Relaxed surfaces of MoKPb12S14 (P1)

Miller indices refer to the conventional cell with roughly a = 9.3 Å, b = 9.3 Å, c = 9.3 Å, alpha = 73.0°, beta = 73.0°, gamma = 73.0°. A slab's termination, or an adsorbate's site, needn't be the most stable one. Unless it was free, the lattice is the bulk crystal's, which may come from another functional.

A (100) slab (2 K, 2 Mo, 24 Pb and 28 S atoms, net moment 6 μB), relaxed in r2SCAN+rVV10 with the first 27 atoms held:
56
Lattice="9.3182 0 0 -2.7634 8.9203 0 0 0 32.4817" pbc="T T F"
Pb 6.442 4.161 12.304
S 6.605 1.313 12.539
Pb 3.568 7.2 12.885
S 3.63 4.409 13.293
S 0.82 7.242 13.43
K 3.646 1.354 13.477
Pb 0.841 4.452 14.095
S 0.766 1.475 14.572
Pb -1.911 7.468 14.769
S 7.342 4.517 15.18
Pb 7.354 1.554 15.374
S 4.635 7.525 15.677
Pb 4.567 4.584 16.013
S 4.493 1.646 16.469
Pb 1.801 7.621 16.674
Pb 1.746 1.766 17.251
S 1.76 4.709 17.333
S -0.968 7.72 17.603
Pb -0.978 4.817 17.914
S 8.174 1.846 18.26
Pb 5.485 7.852 18.494
S 5.105 4.824 18.934
Pb 5.395 2.022 19.13
S 2.725 7.556 19.267
Mo 2.666 5.037 19.736
S 2.611 2.504 20.142
Pb -0.052 8.072 20.365
S 1.816 3.568 7.88
Pb 1.805 0.849 8.017
Pb -0.743 3.921 8.628
S -0.85 6.694 8.71
S 8.548 0.776 8.979
Pb 5.846 6.798 9.285
S 5.559 3.842 9.706
Pb 5.677 0.982 9.923
Pb 2.805 4.117 10.325
S 2.439 6.898 10.307
S 2.849 0.612 10.565
Mo 0.019 7.013 11.015
S -0.099 4.445 11.405
Pb 0.106 1.134 11.572
S 6.836 7.225 11.86
S 0.297 5.303 20.732
Pb -0.175 2.273 20.98
S 6.528 8.331 21.383
Pb 6.295 5.315 21.556
S 6.37 2.467 22.102
S 3.572 5.322 22.072
K 3.537 8.328 22.27
Pb 3.49 2.625 22.736
S 0.611 8.487 23.222
Pb 0.793 5.611 23.446
S 0.672 2.577 23.787
Pb -1.906 8.594 23.953
S 7.444 5.551 24.227
Pb 7.437 2.948 24.557

A (110) slab (2 K, 2 Mo, 24 Pb and 28 S atoms, net moment 6 μB), relaxed in r2SCAN+rVV10 with the first 30 atoms held:
56
Lattice="9.3182 0 0 -0.0474 11.1484 0 0 0 31.4168" pbc="T T F"
S 3.056 0.774 12.055
S 7.257 6.431 12.308
Pb 9.094 1.528 12.686
Pb 4.509 7.116 12.705
S 6.346 1.98 12.995
S 1.619 7.952 13.274
Pb 3.616 3.165 13.658
Pb 8.158 8.741 13.682
S 5.374 9.831 13.941
S 0.844 3.908 14.182
Pb 7.328 4.746 14.732
Pb 2.604 10.321 14.69
S 9.156 0.098 15.117
S 4.559 5.532 15.237
Pb 6.368 0.75 15.586
Pb 1.693 6.309 15.692
S 3.551 1.637 16.215
S 8.251 6.726 16.408
Pb 0.775 2.328 16.684
Pb 5.475 7.905 16.693
S 2.766 8.719 17.057
S 7.287 3.435 17.415
K 9.126 9.476 17.613
Pb 4.549 3.956 17.694
S 6.246 10.405 18.205
S 1.314 4.755 18.328
Pb 3.516 11.08 18.646
Mo 8.193 5.513 18.664
S 5.772 6.333 19.007
S 0.702 0.842 19.26
Pb 4.55 10.343 8.102
S 2.026 11.114 8.336
Pb 8.318 0.625 9.017
S 5.62 1.223 9.523
Pb 2.687 2.358 9.728
S 9.286 2.879 10.05
K 6.397 4.087 10.5
S 4.566 9.091 10.481
Pb 1.929 9.711 10.738
S 7.881 10.376 11.343
S 3.477 4.837 11.355
Mo 5.475 11.124 11.73
Pb 0.811 5.481 11.869
Pb 7.311 1.58 19.548
Pb 2.525 7.143 19.631
S 4.396 2.426 20.046
S 9.07 7.491 19.959
Pb 1.692 3.058 20.531
Pb 6.301 8.697 20.639
S 8.154 4.245 20.84
S 3.644 9.33 21.082
Pb 5.368 4.809 21.48
S 2.639 5.71 22.087
Pb 9.051 6.272 22.339
S 6.23 7.075 22.961
Pb 3.701 7.866 23.319

A (101) slab (2 K, 2 Mo, 24 Pb and 28 S atoms, net moment 6 μB), relaxed in r2SCAN+rVV10 with the first 30 atoms held:
56
Lattice="9.3385 0 0 0.105 11.0824 0 0 0 31.4395" pbc="T T F"
S 3.033 0.837 12.028
S 7.301 6.222 12.245
Pb 9.109 1.512 12.659
Pb 4.502 7.125 12.722
S 6.346 2.009 12.971
S 1.68 7.765 13.215
Pb 3.566 3.135 13.684
Pb 8.197 8.731 13.665
S 5.526 9.752 13.884
S 0.761 3.809 14.159
K 2.648 10.31 14.664
Pb 7.31 4.725 14.759
S 4.54 5.508 15.247
S 9.063 11.005 15.246
Pb 6.274 0.719 15.594
Pb 1.692 6.299 15.679
S 3.458 1.71 16.288
S 8.224 6.784 16.424
Pb 0.689 2.32 16.681
Pb 5.454 7.86 16.721
S 2.619 8.52 17.223
S 7.227 3.438 17.444
Pb 4.475 3.95 17.729
Pb 9.173 9.461 17.677
S 6.384 10.305 18.202
S 1.243 4.682 18.292
Mo 8.178 5.498 18.67
Pb 3.554 11.058 18.665
S 5.79 6.362 19.007
S 0.615 0.664 19.223
Pb 4.59 10.298 8.089
S 2.068 11.039 8.335
Pb 8.229 0.648 8.988
S 5.517 1.275 9.505
Pb 2.648 2.367 9.715
S 9.194 2.841 10.152
S 4.632 9.056 10.468
Pb 1.998 9.702 10.77
Pb 6.307 3.977 10.892
S 3.653 4.74 11.287
S 7.952 10.292 11.263
Mo 5.572 11.06 11.701
Pb 0.752 5.48 11.899
Pb 7.157 1.6 19.584
Pb 2.611 7.019 19.692
S 9.122 7.469 19.908
S 4.344 2.277 19.999
Pb 1.573 3.103 20.545
S 8.182 4.193 20.806
Pb 6.237 8.533 20.788
S 3.55 9.242 21.065
K 5.288 4.435 21.946
S 2.396 5.528 22.221
Pb 9.04 6.242 22.336
S 6.065 7.119 23.1
Pb 3.549 7.775 23.352
